Relaxed structures: Ca(111) on Mo-ended MoC(0001) (tungsten carbide structure)

The metal film is strained to fit the substrate, and the learned potential PET-MAD placed it. DFT then relaxed the substrate's upper half and the film's two nearest planes, with the rest of the film rigid.

The interface (39 C, 28 Ca and 39 Mo atoms), relaxed in r2SCAN+rVV10:
106
Lattice="-10.1709 2.5166 0 -7.2649 -7.5499 0 0 0 30.2037" pbc="T T F"
C -8.717 -6.71 5.5
C -15.982 -4.193 5.5
C -13.076 -4.193 5.5
C -10.17 -4.193 5.5
C -7.264 -4.193 5.5
C -4.358 -4.193 5.5
C -11.623 -1.677 5.5
C -8.717 -1.677 5.5
C -5.811 -1.677 5.5
C -2.905 -1.677 5.5
C -10.17 0.84 5.5
C -7.264 0.84 5.5
C -4.358 0.84 5.5
Mo -7.265 -7.549 6.581
Mo -14.53 -5.032 6.581
Mo -11.624 -5.032 6.581
Mo -8.718 -5.032 6.581
Mo -5.812 -5.032 6.581
Mo -13.077 -2.516 6.581
Mo -10.171 -2.516 6.581
Mo -7.265 -2.516 6.581
Mo -4.359 -2.516 6.581
Mo -11.624 0.001 6.581
Mo -8.718 0.001 6.581
Mo -5.812 0.001 6.581
Mo -2.906 0.001 6.581
C -8.718 -6.711 8.069
C -15.983 -4.194 8.069
C -13.077 -4.194 8.069
C -10.171 -4.194 8.069
C -7.265 -4.194 8.069
C -4.359 -4.194 8.069
C -11.624 -1.678 8.069
C -8.718 -1.678 8.069
C -5.812 -1.678 8.069
C -2.906 -1.678 8.069
C -10.171 0.839 8.069
C -7.265 0.839 8.069
C -4.359 0.839 8.069
Mo -14.532 -5.034 9.439
Mo -11.624 -5.031 9.435
Mo -8.72 -5.034 9.436
Mo -5.816 -5.039 9.429
Mo -13.076 -2.523 9.428
Mo -10.171 -2.52 9.437
Mo -7.271 -2.518 9.425
Mo -4.359 -2.519 9.412
Mo -11.619 -0.003 9.426
Mo -8.72 0.001 9.437
Mo -5.815 0.004 9.424
Mo -2.903 0.003 9.423
Mo -10.169 2.516 9.439
C -8.713 -6.711 10.9
C -15.987 -4.196 10.909
C -13.076 -4.198 10.906
C -10.171 -4.194 10.918
C -7.278 -4.19 10.892
C -4.368 -4.204 10.866
C -11.624 -1.693 10.895
C -8.724 -1.676 10.902
C -5.817 -1.67 10.857
C -2.898 -1.684 10.858
C -10.17 0.832 10.904
C -7.263 0.843 10.901
C -4.347 0.846 10.882
Mo -11.626 -5.058 12.237
Mo -8.705 -5.04 12.242
Mo -5.817 -5 12.216
Mo -13.116 -2.498 12.213
Mo -10.175 -2.504 12.242
Mo -7.233 -2.49 12.204
Mo -4.366 -2.512 12.166
Mo -11.658 -0.013 12.209
Mo -8.702 0.002 12.244
Mo -5.78 -0.014 12.199
Mo -2.907 -0.044 12.199
Mo -10.179 2.503 12.249
Mo -14.532 -5.034 12.251
Ca -9.895 -6.586 15.043
Ca -12.132 -3.382 15.026
Ca -8.247 -3.054 15.029
Ca -16.108 -3.761 15.074
Ca -4.279 -2.665 15.051
Ca -10.485 0.21 15.064
Ca -6.582 0.579 15.071
Ca -11.959 -5.666 18.3
Ca -8.019 -5.31 18.301
Ca -14.232 -2.423 18.301
Ca -10.291 -2.077 18.299
Ca -6.351 -1.722 18.307
Ca -2.418 -1.354 18.305
Ca -8.636 1.52 18.316
Ca -14.031 -4.713 21.494
Ca -10.088 -4.354 21.494
Ca -6.144 -3.994 21.494
Ca -12.371 -1.118 21.494
Ca -8.427 -0.758 21.494
Ca -4.483 -0.399 21.494
Ca -0.539 -0.039 21.494
Ca -9.88 -6.631 24.698
Ca -16.107 -3.754 24.698
Ca -12.163 -3.395 24.698
Ca -8.219 -3.035 24.698
Ca -4.276 -2.676 24.698
Ca -10.503 0.2 24.698
Ca -6.559 0.56 24.698

The substrate's slab alone (39 C and 39 Mo atoms), relaxed in r2SCAN+rVV10:
78
Lattice="-10.1709 2.5166 0 -7.2649 -7.5499 0 0 0 30.2037" pbc="T T F"
C -8.717 -6.71 5.5
C -15.982 -4.193 5.5
C -13.076 -4.193 5.5
C -10.17 -4.193 5.5
C -7.264 -4.193 5.5
C -4.358 -4.193 5.5
C -11.623 -1.677 5.5
C -8.717 -1.677 5.5
C -5.811 -1.677 5.5
C -2.905 -1.677 5.5
C -10.17 0.84 5.5
C -7.264 0.84 5.5
C -4.358 0.84 5.5
Mo -7.265 -7.549 6.581
Mo -14.53 -5.032 6.581
Mo -11.624 -5.032 6.581
Mo -8.718 -5.032 6.581
Mo -5.812 -5.032 6.581
Mo -13.077 -2.516 6.581
Mo -10.171 -2.516 6.581
Mo -7.265 -2.516 6.581
Mo -4.359 -2.516 6.581
Mo -11.624 0.001 6.581
Mo -8.718 0.001 6.581
Mo -5.812 0.001 6.581
Mo -2.906 0.001 6.581
C -8.718 -6.711 8.069
C -15.983 -4.194 8.069
C -13.077 -4.194 8.069
C -10.171 -4.194 8.069
C -7.265 -4.194 8.069
C -4.359 -4.194 8.069
C -11.624 -1.678 8.069
C -8.718 -1.678 8.069
C -5.812 -1.678 8.069
C -2.906 -1.678 8.069
C -10.171 0.839 8.069
C -7.265 0.839 8.069
C -4.359 0.839 8.069
Mo -14.53 -5.033 9.435
Mo -11.623 -5.033 9.435
Mo -8.718 -5.033 9.435
Mo -5.812 -5.033 9.435
Mo -13.076 -2.516 9.435
Mo -10.171 -2.516 9.435
Mo -7.265 -2.516 9.435
Mo -4.359 -2.516 9.435
Mo -11.623 0 9.435
Mo -8.718 0 9.435
Mo -5.812 0 9.435
Mo -2.906 0 9.435
Mo 0 0 9.435
C -8.718 -6.711 10.896
C -15.983 -4.194 10.896
C -13.077 -4.194 10.896
C -10.171 -4.194 10.896
C -7.265 -4.194 10.896
C -4.359 -4.194 10.896
C -11.624 -1.677 10.896
C -8.718 -1.677 10.896
C -5.812 -1.677 10.896
C -2.906 -1.677 10.896
C -10.171 0.839 10.896
C -7.265 0.839 10.896
C -4.359 0.839 10.896
Mo -14.53 -5.033 12.218
Mo -11.624 -5.033 12.218
Mo -8.718 -5.033 12.218
Mo -5.812 -5.033 12.218
Mo -13.077 -2.516 12.218
Mo -10.171 -2.516 12.218
Mo -7.265 -2.516 12.218
Mo -4.359 -2.516 12.218
Mo -11.624 0 12.218
Mo -8.718 0 12.218
Mo -5.812 0 12.218
Mo -2.906 0 12.218
Mo 0 0 12.218

The strained film alone (28 Ca atoms), relaxed in r2SCAN+rVV10:
28
Lattice="-10.1709 2.5166 0 -7.2649 -7.5499 0 0 0 30.2037" pbc="T T F"
Ca -9.88 -6.6 14.609
Ca -16.107 -3.724 14.609
Ca -12.163 -3.364 14.609
Ca -8.219 -3.005 14.609
Ca -4.276 -2.645 14.609
Ca -10.503 0.231 14.609
Ca -6.559 0.591 14.609
Ca -11.95 -5.651 17.744
Ca -8.006 -5.291 17.744
Ca -14.233 -2.415 17.744
Ca -10.289 -2.056 17.744
Ca -6.345 -1.696 17.744
Ca -2.401 -1.337 17.744
Ca -8.629 1.54 17.744
Ca -14.029 -4.695 20.957
Ca -10.085 -4.336 20.957
Ca -6.141 -3.976 20.957
Ca -12.368 -1.1 20.957
Ca -8.424 -0.741 20.957
Ca -4.481 -0.381 20.957
Ca -0.537 -0.022 20.957
Ca -9.877 -6.613 24.16
Ca -16.104 -3.737 24.16
Ca -12.161 -3.377 24.16
Ca -8.217 -3.018 24.16
Ca -4.273 -2.658 24.16
Ca -10.5 0.218 24.16
Ca -6.556 0.577 24.16
